Relaxed crystal structures

Ce3Co11B4 (P6/mmm), relaxed in PBE:
{"group": "P6/mmm", "cell": {"a": 5.027, "c": 9.83}, "sites": [["Ce", "1a", 0, 0, 0], ["Ce", "2e", 0, 0, 0.3392], ["Co", "2c", "1/3", "2/3", 0], ["Co", "3g", 0.5, 0, 0.5], ["Co", "6i", 0.5, 0, 0.2052], ["B", "4h", "1/3", "2/3", 0.3503]]}

CeCo4B4 (P42/nmc), relaxed in PBE:
{"group": "P4_2/nmc", "origin": 2, "cell": {"a": 5.041, "c": 7.034}, "sites": [["Ce", "2b", 0.75, 0.25, 0.25], ["Co", "8g", 0.25, 0.502, 0.3862], ["B", "8g", 0.25, 0.0766, 0.09]]}

CeFe4B4 (P42/n), relaxed in PBE:
{"group": "P4_2/n", "origin": 2, "cell": {"a": 6.998, "c": 3.806}, "sites": [["Ce", "2b", 0.25, 0.25, 0.75], ["Fe", "8g", 0.6192, 0.1353, 0.1462], ["B", "8g", 0.5855, 0.0466, 0.6458]]}

CeW4B4 (P42/n), relaxed in PBE:
{"group": "P4_2/n", "origin": 2, "cell": {"a": 7.546, "c": 4.357}, "sites": [["Ce", "2b", 0.25, 0.25, 0.75], ["W", "8g", 0.6181, 0.1203, 0.1096], ["B", "8g", 0.5749, 0.0657, 0.6103]]}

CeTa2B3 (Cmcm), relaxed in PBE:
{"group": "Cmcm", "cell": {"a": 3.332, "b": 31.906, "c": 3.141}, "sites": [["Ce", "4c", 0, 0.6906, 0.25], ["Ta", "4c", 0, 0.0396, 0.25], ["Ta", "4c", 0, 0.4023, 0.25], ["B", "4c", 0, 0.4837, 0.25], ["B", "4c", 0, 0.1215, 0.25], ["B", "4c", 0, 0.8513, 0.25]]}

YTa2B3 (Cmcm), no spin, relaxed in PBE:
{"group": "Cmcm", "cell": {"a": 3.338, "b": 31.027, "c": 3.155}, "sites": [["Y", "4c", 0, 0.6929, 0.25], ["Ta", "4c", 0, 0.0405, 0.25], ["Ta", "4c", 0, 0.3997, 0.25], ["B", "4c", 0, 0.4831, 0.25], ["B", "4c", 0, 0.1245, 0.25], ["B", "4c", 0, 0.8474, 0.25]]}
